Relaxed structures: amorphous Sb31Ge18S41Se10

A learned potential made each cell by melting and quenching, and DFT then relaxed it at 0 K.

A cell of the glass, with its volume free (Ge18S40Sb30Se10), relaxed in r2SCAN+rVV10:
98
Lattice="13.9576 0 0 0 13.9576 0 0 0 13.9576" pbc="T T T"
Ge 8.389 11.564 0.122
S 5.236 4.733 0.177
Ge 5.627 9.161 0.172
Se 11.694 5.38 0.35
S 3.376 9.015 0.378
Se 6.031 11.48 0.532
Sb 10.466 8.414 0.573
Ge 13.214 9.01 0.673
S 8.767 13.7 0.651
Ge 2.04 1.786 1.111
Sb 2.943 6.846 1.517
S 6.807 7.881 1.532
Sb 0.017 5.035 1.572
Se 12.511 0.808 1.738
S 9.605 10.507 1.676
Se 13.195 11.124 1.775
Se 6.206 1.694 1.985
S 8.497 4.811 1.963
Ge 4.911 3.652 2.114
Sb 1.58 13.415 2.332
Ge 10.581 5.434 2.459
Se 0.505 7.594 2.519
S 2.749 3.379 2.597
S 10.634 7.625 2.939
S 3.915 12.98 3.024
Sb 10.385 1.892 3.102
Sb 6.673 9.509 3.42
S 5.389 5.07 3.782
Ge 7.572 4.735 4.017
Se 11.585 4.059 4.099
S 4.417 8.779 4.053
Ge 6.418 1.333 4.318
S 7.272 13.237 4.41
Sb 1.613 10.393 4.588
S 10.893 0.117 4.72
Sb 0.867 0.675 4.859
S 8.019 2.773 5.029
Ge 3.339 13.644 5.103
S 1.258 4.598 5.549
Sb 13.265 6.64 5.633
Sb 8.431 8.382 5.573
S 4.682 1.485 5.657
S 8.407 5.914 5.692
Sb 11.526 8.955 5.656
Sb 13.549 12.117 5.652
Sb 4.816 7.524 6.195
S 9.281 11.464 6.417
Sb 1.585 8.268 6.519
Sb 3.468 11.415 6.561
Ge 7.86 13.158 6.574
Ge 10.886 0.775 6.907
S 6.473 9.069 7.006
S 12.171 2.534 7.055
S 4.293 4.165 7.392
S 8.721 1.011 7.548
Ge 2.026 4.152 7.497
S 12.065 5.855 7.657
S 6.2 12.599 7.961
Sb 1.155 12.354 8.059
S 1.675 2.119 8.302
Sb 11.7 9.454 8.407
Ge 9.997 11.52 8.576
Se 11.645 13.267 8.67
Ge 13.445 1.666 8.867
Sb 0.698 9.653 8.949
S 1.532 5.801 9.046
Ge 5.809 0.666 9.155
S 9.364 6.33 9.271
S 5.369 6.831 9.342
Ge 4.95 4.627 9.431
Ge 13.317 5.477 9.422
S 6.981 3.724 9.717
S 3.586 9.815 9.705
Sb 7.671 11.35 10.143
Se 3.644 13.795 10.084
Ge 10.481 2.967 10.268
S 12.976 3.48 10.437
Sb 10.632 7.935 10.617
S 7.203 13.642 11.022
S 3.514 4.083 11.052
Sb 7.914 5.573 11.11
S 12.753 6.815 11.143
Sb 3.969 7.801 11.12
Sb 4.233 11.664 11.36
S 10.75 1.046 11.753
S 12.426 10.499 11.981
S 9.615 4.154 12.131
S 6.129 8.571 12.054
S 9.188 10.892 12.14
Sb 0.13 13.72 12.131
Sb 0.684 9.511 12.351
Sb 5.074 2.847 12.488
Sb 8.522 1.237 12.613
Sb 2.038 11.918 13.297
S 3.579 1.23 13.517
Se 1.546 5.7 13.554
Sb 12.042 12.397 13.708
Sb 13.657 2.166 13.757

A cell of the glass, with its volume free (Ge18S42Sb32Se10), relaxed in r2SCAN+rVV10:
102
Lattice="14.1522 0 0 0 14.1522 0 0 0 14.1522" pbc="T T T"
Sb 13.494 2.087 0.035
S 13.003 10.109 0.227
S 2.099 6.182 0.621
Sb 9.386 3.41 0.803
Sb 6.391 0.67 0.962
Se 12.303 6.821 1.138
Sb 10.528 13.375 1.165
S 2.374 2.56 1.37
Ge 7.637 7.389 1.45
S 5.466 7.889 1.461
Ge 5.341 5.611 1.774
Ge 2.12 4.636 2.24
S 9.173 8.813 2.164
S 6.459 12.594 2.168
Sb 12.913 0.361 2.297
Sb 8.637 1.301 2.527
Sb 11.74 3.885 2.521
Se 2.654 13.137 2.467
S 7.482 5.475 2.588
Sb 0.113 7.455 2.713
Sb 0.271 11.838 3.084
Ge 2.793 1.278 3.166
S 3.951 5.002 3.481
S 0.484 5.15 3.654
S 4.953 1.359 3.794
S 11.86 1.837 3.934
Ge 3.187 8.036 4.016
Sb 7.872 9.967 3.983
Sb 5.139 13.067 4.142
S 9.896 11.431 4.29
S 1.902 10.318 4.464
S 1.425 1.826 4.757
Se 12.835 8.214 4.778
Sb 10.555 5.309 4.865
S 5.055 9.132 4.911
Se 8.79 3.377 5.148
S 13.447 12.785 5.1
S 8.361 8.208 5.639
Ge 0.714 8.951 5.822
S 7.273 14.04 5.811
S 5.703 5.707 5.943
Ge 9.061 12.604 5.973
S 2.239 7.38 6.118
Ge 6.237 7.879 6.313
Sb 1.738 13.912 6.265
Sb 12.675 4.179 6.593
Se 10.783 14.062 6.636
Ge 7.401 4.509 6.745
Sb 12.594 11.481 7.216
S 8.061 11.192 7.374
S 3.786 0.581 7.536
S 4.031 11.264 7.459
S 0.095 1.101 7.556
Sb 2.473 4.138 7.605
S 0.344 9.953 7.723
Sb 9.351 1.815 7.849
Se 6.207 2.791 7.845
S 8.867 5.661 7.943
S 11.266 7.946 7.945
Ge 6.795 13.017 7.957
S 11.554 2.9 8.402
S 5.901 8.21 8.442
Ge 12.419 6.082 8.525
Sb 3.532 9.357 8.911
Sb 0.103 13.144 8.932
Ge 4.354 12.936 8.998
Sb 4.869 4.685 9.182
S 0.156 7.074 9.309
Sb 2.145 1.875 9.382
S 8.404 13.956 9.397
Ge 1.398 5.285 9.726
Ge 10.895 8.717 9.983
S 12.08 10.618 10.095
Sb 8.469 5.14 10.337
Se 8.58 8.993 10.418
S 1.959 11.058 10.498
Ge 7.019 1.306 10.65
S 8.955 2.687 10.558
Sb 12.267 0.244 10.784
S 4.213 2.907 10.823
Sb 11.365 5.075 10.796
Se 0.365 3.458 10.873
S 4.941 9.585 11.015
S 2.803 6.175 11.291
Sb 10.755 12.045 11.645
S 11.568 7.414 11.707
Sb 6.528 11.929 11.799
Ge 3.343 10.709 12.152
Sb 5.831 6.675 12.355
Ge 2.861 4.087 12.469
Sb 0.284 9.148 12.61
Sb 0.266 13.909 12.654
Sb 9.241 9.324 12.937
Se 7.77 14.082 12.881
S 4.434 12.493 12.963
Sb 10.825 1.395 13.404
Sb 14.093 6.287 13.417
S 8.248 6.924 13.454
Se 5.406 4.523 13.632
S 7.222 10.485 13.666
Ge 12.498 12.22 13.667
S 2.395 9.622 13.843

A cell of the glass, with its volume free (Ge18S40Sb30Se10), relaxed in r2SCAN+rVV10:
98
Lattice="13.8741 0 0 0 13.8741 0 0 0 13.8741" pbc="T T T"
Sb 6.616 2.12 0.069
S 11.462 1.452 0.194
Sb 9.078 3.611 0.406
S 4.723 7.036 0.535
S 0.768 7.765 0.497
Ge 7.389 9.141 0.546
S 1.628 11.602 0.483
Sb 9.246 12.221 0.67
Sb 3.522 9.274 0.756
Ge 12.638 13.556 0.854
Se 11.949 5.337 1.213
Se 3.841 3.43 1.446
Sb 12.947 9.335 1.494
S 5.615 10.499 1.529
Sb 7.712 5.584 1.948
S 0.404 0.712 2.046
Sb 7.442 0.265 2.103
Sb 3.351 5.914 2.223
Sb 10.729 7.468 2.178
Se 8.882 10.187 2.262
Ge 1.617 12.747 2.347
S 11.487 12.479 2.505
Sb 9.69 1.988 2.733
Se 3.89 13.475 2.711
Sb 13.789 4.632 2.903
Ge 3.88 1.949 3.368
S 3.732 9.797 3.969
S 0.705 11.437 4.002
Sb 8.197 4.019 4.122
S 0.5 6.732 4.101
Sb 5.838 8.5 4.09
S 4.872 6.202 4.168
S 12.011 3.765 4.361
Ge 12.621 12.457 4.493
S 2.074 2.206 4.666
S 10.85 7.578 4.669
Sb 6.597 12.157 4.933
S 8.812 13.296 4.986
Sb 5.737 2.468 5.184
S 12.91 0.569 5.465
Ge 12.764 6.89 5.658
S 11.404 11.036 5.721
Sb 3.297 3.953 6.06
Sb 3.033 8.758 6.138
Sb 2.65 13.204 6.072
Ge 12.318 4.571 6.434
Sb 8.517 5.986 6.553
S 5.527 8.391 6.564
Ge 10.079 12.661 6.724
Sb 5.309 0.1 6.776
S 0.468 3.677 6.916
S 8.72 9.626 6.872
S 9.2 2.119 6.975
Se 13.48 8.69 7.136
Sb 6.624 10.737 7.502
Se 3.128 10.943 7.51
Ge 12.108 13.868 7.518
S 6.576 5.065 7.786
Sb 10.22 4.101 8.057
S 3.443 2.875 8.219
S 8.585 12.548 8.426
Ge 8.774 8.009 8.454
S 13.558 12.414 8.468
S 2.515 6.613 8.572
Sb 1.595 0.079 8.67
Ge 8.775 1.007 8.978
Se 12.128 1.808 9.037
Ge 0.454 7.428 8.978
S 6.696 1.95 9.123
Sb 1.092 2.956 9.196
S 12.877 5.78 9.369
Ge 6.807 5.948 9.817
S 6.877 8.172 9.803
S 10.423 8.61 9.879
S 5.106 12.534 10.366
Ge 5.725 0.844 10.763
S 8.68 5.203 10.812
S 0.647 8.695 10.826
Sb 2.645 12.202 10.766
S 5.09 5.119 10.929
Sb 3.495 6.969 10.891
Ge 10.452 1.192 10.99
Se 10.756 12.623 11.175
Se 3.874 2.1 11.46
Ge 12.161 5.892 11.555
S 11.99 3.706 11.769
Sb 9.803 7.223 11.798
S 0.348 1.015 12.015
S 1.939 5.468 12.078
S 7.408 0.488 12.2
Ge 0.311 7.003 12.338
S 4.301 9.942 12.336
Sb 12.983 12.147 12.404
S 7.804 10.982 12.78
Sb 2.536 0.322 12.93
Se 11.659 9.907 13.228
Sb 5.54 11.921 13.184
Ge 13.346 2.813 13.479

A cell of the glass, with its volume free (Ge18S42Sb32Se10), relaxed in r2SCAN+rVV10:
102
Lattice="14.2604 0 0 0 14.2604 0 0 0 14.2604" pbc="T T T"
Ge 7.901 1.971 0.117
S 6.593 3.822 0.211
Ge 1.987 0.738 0.594
Sb 13.512 7.202 0.553
Se 6.062 7.661 0.79
S 0.85 4.024 0.965
S 0.504 9.296 1.114
Ge 10.221 4.498 1.233
S 8.905 9.629 1.362
S 14.066 0.515 1.495
Ge 13.44 2.647 1.48
Sb 2.413 12.394 1.602
S 2.764 6.24 1.723
Ge 6.559 13.571 1.741
Se 9.385 1.711 1.98
Sb 3.079 3.789 2.024
Sb 5.046 11.411 2.033
Sb 8.323 7.407 2.117
S 10.47 12.425 2.263
Ge 4.709 6.905 2.523
Ge 8.799 13.772 2.703
Se 11.202 6.354 2.803
S 5.817 1.174 2.958
Ge 9.745 10.498 3.255
S 12.591 2.952 3.537
S 5.566 5.097 3.563
Sb 13.542 11.392 3.577
Sb 13.421 5.29 3.741
S 4.351 8.552 3.992
Sb 3.68 14.12 4.335
S 2.342 3.614 4.432
S 5.026 12.102 4.411
S 7.994 7.92 4.563
Sb 11.776 9.349 4.595
Ge 6.873 1.017 4.966
S 1.06 7.74 4.968
Se 12.533 13.346 5.025
S 8.495 13.751 4.971
Sb 0.254 0.689 5.248
Ge 3.989 4.953 5.21
Sb 1.663 10.722 5.176
S 7.918 2.983 5.251
Sb 7.951 10.302 5.266
Ge 3.231 7.314 5.518
Sb 10.01 5.894 5.701
S 12.522 5.569 6.029
S 1.915 13.171 6.047
S 11.091 1.834 6.411
Se 5.054 0.74 6.454
Ge 10.263 10.156 6.802
Sb 13.824 8.323 6.935
Ge 9.103 2.528 7.095
Se 6.265 6.635 7.172
Sb 5.458 4.126 7.29
S 1.021 10.237 7.514
Se 4.874 10.35 7.533
S 14.112 1.136 7.708
S 1.867 5.254 7.798
Sb 10.31 7.711 7.924
S 9.753 4.447 8.049
Sb 4.091 7.95 7.962
Sb 12.169 3.233 8.1
Sb 13.392 12.979 8.087
S 10.822 13.341 8.066
S 8.168 1.272 8.689
S 7.837 11.353 8.918
Ge 3.519 4.369 9.094
Sb 0.27 6.586 9.176
Sb 7.842 7.908 9.554
Sb 10.191 11.344 9.591
Ge 10.079 0.511 9.692
Sb 4.036 11.415 9.813
Sb 2.694 1.967 10.006
S 11.56 2.063 10.213
Se 1.897 8.384 10.193
S 12.7 8.842 10.334
Sb 7.104 5.144 10.358
S 13.797 12.502 10.439
Sb 6.595 12.723 10.583
Sb 4.403 5.894 11.127
S 9.238 8.839 11.443
S 9.754 13.43 11.366
S 4.615 1.817 11.537
S 1.437 3.329 11.611
Sb 5.182 9.393 11.609
Sb 11.154 7.31 11.679
Ge 0.149 8.701 11.791
S 9.003 2.547 12.545
Sb 13.253 13.878 12.456
S 0.267 6.626 12.669
Se 6.686 11.228 12.704
S 1.442 14.171 12.689
Sb 3.583 3.638 12.842
Ge 7.987 4.569 12.809
Sb 2.704 11.661 13.085
S 3.515 9.268 13.384
Ge 0.356 10.495 13.466
S 12.832 11.819 13.715
S 9.44 6.002 13.751
S 11.706 8.499 13.762
S 6.704 0.149 13.94
Se 12.09 3.655 14.095

A cell of the glass, with its volume free (Ge18S40Sb30Se10), relaxed in r2SCAN+rVV10:
98
Lattice="14.0614 0 0 0 14.0614 0 0 0 14.0614" pbc="T T T"
Sb 7.942 3.3 0.068
Sb 3.82 10.758 0.219
S 2.836 4.862 0.267
S 7.343 5.646 0.449
S 0.441 2.193 0.452
S 3.065 13.953 0.837
Sb 13.539 8.873 0.869
Se 5.377 2.5 1.068
S 8.344 0.078 1.539
Se 10.43 3.508 1.649
Sb 11.728 6.704 1.602
S 9.314 10.118 1.675
Sb 0.905 13.116 1.679
S 1.941 10.901 1.957
S 11.881 0.286 2.457
Ge 9.907 1.397 2.507
Ge 8.418 5.967 2.546
Sb 4.791 4.611 2.583
Sb 1.34 7.666 2.69
Sb 7.11 10.055 2.793
Sb 13.835 5.264 2.897
Sb 11.294 10.54 3.104
S 6.644 7.601 3.199
S 2.939 3.37 3.697
Se 7.178 3.995 3.792
Sb 4.339 12.607 3.844
Sb 10.671 7.89 4.015
Sb 13.098 1.476 4.25
S 5.513 0.663 4.255
S 2.262 13.763 4.429
S 3.938 8.576 4.481
S 9.168 1.273 4.624
Sb 0.047 9.42 4.557
Ge 3.528 1.549 4.821
S 7.789 10.576 5.135
Sb 9.906 12 5.203
S 13.641 5.364 5.334
S 10.458 4.543 5.402
Ge 10.892 2.331 5.59
Se 12.882 13.292 5.572
Ge 2.358 9.357 5.842
Ge 8.299 4.776 5.891
Sb 6.104 7.952 5.867
Sb 12.667 7.487 6.075
S 8.411 6.871 6.449
S 4.847 5.885 6.556
Sb 3.906 11.348 6.583
Se 2.938 2.244 6.99
S 11.008 10.697 6.974
S 7.498 3.514 7.525
Se 5.756 14.032 7.528
Se 1.672 8.03 7.682
S 9.319 13.877 7.913
Sb 13.124 0.037 8.024
S 2.314 12.555 7.997
Sb 10.842 1.81 8.209
Ge 3.569 0.329 8.294
Ge 6.005 5.054 8.274
Sb 5.378 9.807 8.482
S 13.329 3.901 8.6
Sb 7.032 12.19 8.942
Sb 10.966 12.281 8.869
Sb 11.607 5.554 9.391
Ge 3.015 8.853 9.448
S 4.697 3.691 9.481
S 10.215 8.484 9.534
S 6.955 6.652 9.551
S 3.399 6.809 10.323
S 13.37 7.081 10.285
S 3.347 0.939 10.406
Se 13.457 10.72 10.458
Ge 13.401 3.324 10.766
Ge 12.047 8.81 10.765
Sb 6.843 0.237 10.988
S 13.157 1.137 11.132
S 8.394 10.81 11.098
Ge 1.49 9.721 11.223
Sb 1.348 13.748 11.364
S 1.266 4.058 11.534
S 11.525 4.265 11.541
Ge 5.374 4.226 11.557
Sb 5.489 6.908 11.57
S 7.471 3.469 11.665
Sb 8.892 8.47 11.7
Se 9.338 0.361 11.856
S 2.772 11.407 12.082
S 11.089 8.891 12.794
S 5.883 13.011 12.826
Sb 1.177 7.667 12.932
Ge 7.498 11.459 13.088
Ge 3.881 3.168 13.294
Ge 2.192 1.299 13.36
S 13.701 12.9 13.584
Ge 12.55 0.948 13.658
Ge 0.561 4.614 13.697
S 6.717 9.568 13.856
Sb 9.628 12.853 13.915
Se 3.506 8.213 13.996

A cell of the glass, with its volume free (Ge18S42Sb32Se10), relaxed in r2SCAN+rVV10:
102
Lattice="14.3149 0 0 0 14.3149 0 0 0 14.3149" pbc="T T T"
Sb 7.125 11.818 0.091
Sb 13.27 8.272 0.191
Ge 2.269 7.38 0.265
S 2.439 13.007 0.254
S 10.845 7.504 0.489
S 11.931 10.965 0.457
S 5.889 3.195 0.954
Ge 10.245 9.619 0.958
Sb 2.936 10.769 1.229
S 9.105 2.443 1.501
Sb 11.947 13.116 1.949
Se 9.367 13.349 1.927
S 2.674 7.784 2.474
Se 6.497 11.058 2.548
Sb 4.039 1.163 2.684
S 13.238 8.029 2.667
S 0.976 11.031 2.747
Sb 8.359 6.978 2.884
S 6.396 0.378 3.039
Sb 11.851 4.859 3.047
S 6.155 5.813 2.992
Sb 7.185 2.872 3.097
S 9.962 9.762 3.199
Sb 11.786 1.856 3.276
Ge 0.864 8.865 3.276
Ge 8.675 11.608 3.363
S 4.337 3.169 3.984
S 9.638 5.188 4.083
S 12.139 12.533 4.409
S 9.935 1.4 4.838
S 4.075 10.391 4.804
S 3.393 14.186 4.778
S 13.609 1.643 4.885
S 7.612 8.031 5.03
Se 13.332 5.356 5.103
Ge 6.18 6.283 5.193
Ge 5.756 13.533 5.193
S 0.807 8.593 5.466
S 8.676 12.307 5.502
Ge 10.574 13.652 5.559
Ge 2.219 10.245 6.031
Ge 3.801 1.972 6.116
S 7.002 4.444 6.127
S 4.29 6.95 6.073
Sb 1.116 12.602 6.411
S 6.179 1.244 6.552
Sb 12.858 3.246 6.567
Sb 5.142 9.188 6.718
Sb 9.946 7.233 6.89
S 0.731 2.684 7.591
S 11.086 14.005 7.679
S 5.135 12.29 7.867
Sb 8.569 4.871 8.005
S 3.038 9.464 7.999
Sb 11.382 10.671 7.966
S 14.181 11.343 8.151
Se 3.987 4.114 8.252
Se 0.939 6.489 8.259
Sb 12.328 7.983 8.361
Ge 2.952 12.867 8.371
S 3.113 0.758 8.601
Ge 1.679 4.312 8.789
Sb 5.724 0.563 8.924
Sb 9.118 9.087 8.897
Se 6.9 6.416 9.218
Sb 13.369 13.543 9.22
S 8.024 13.125 9.321
Se 6.629 9.563 9.861
Ge 6.267 11.862 9.879
Sb 10.078 1.95 10.138
Ge 4.894 5.395 10.115
Se 7.126 2.603 10.213
S 10.546 5.619 10.475
Sb 2.333 11.496 10.628
Se 12.724 1.789 10.69
Sb 11.624 11.672 10.655
Sb 1.116 6.792 10.874
Sb 3.849 7.765 10.929
S 1.243 4.302 10.997
Sb 12.319 7.921 11.294
S 1.037 13.559 11.26
Sb 9.446 7.693 11.398
S 13.398 10.177 11.417
Sb 9.286 13.915 11.685
Ge 4.667 12.381 11.754
Ge 10.15 3.974 12.007
Sb 3.021 2.15 12.14
Ge 7.238 1.257 12.239
Sb 5.023 4.03 12.429
Ge 12.443 1.762 13.05
S 8.419 4.832 13.14
Sb 4.952 0.302 13.216
S 5.214 10.698 13.257
S 11.835 3.859 13.537
Sb 4.615 6.758 13.501
Sb 0.187 13.103 13.613
S 11.015 0.2 13.653
S 1.728 9.485 13.797
S 8.463 9.762 13.944
Ge 7.775 2.858 14.07
Se 0.135 1.323 14.24
S 0.424 6.184 14.162
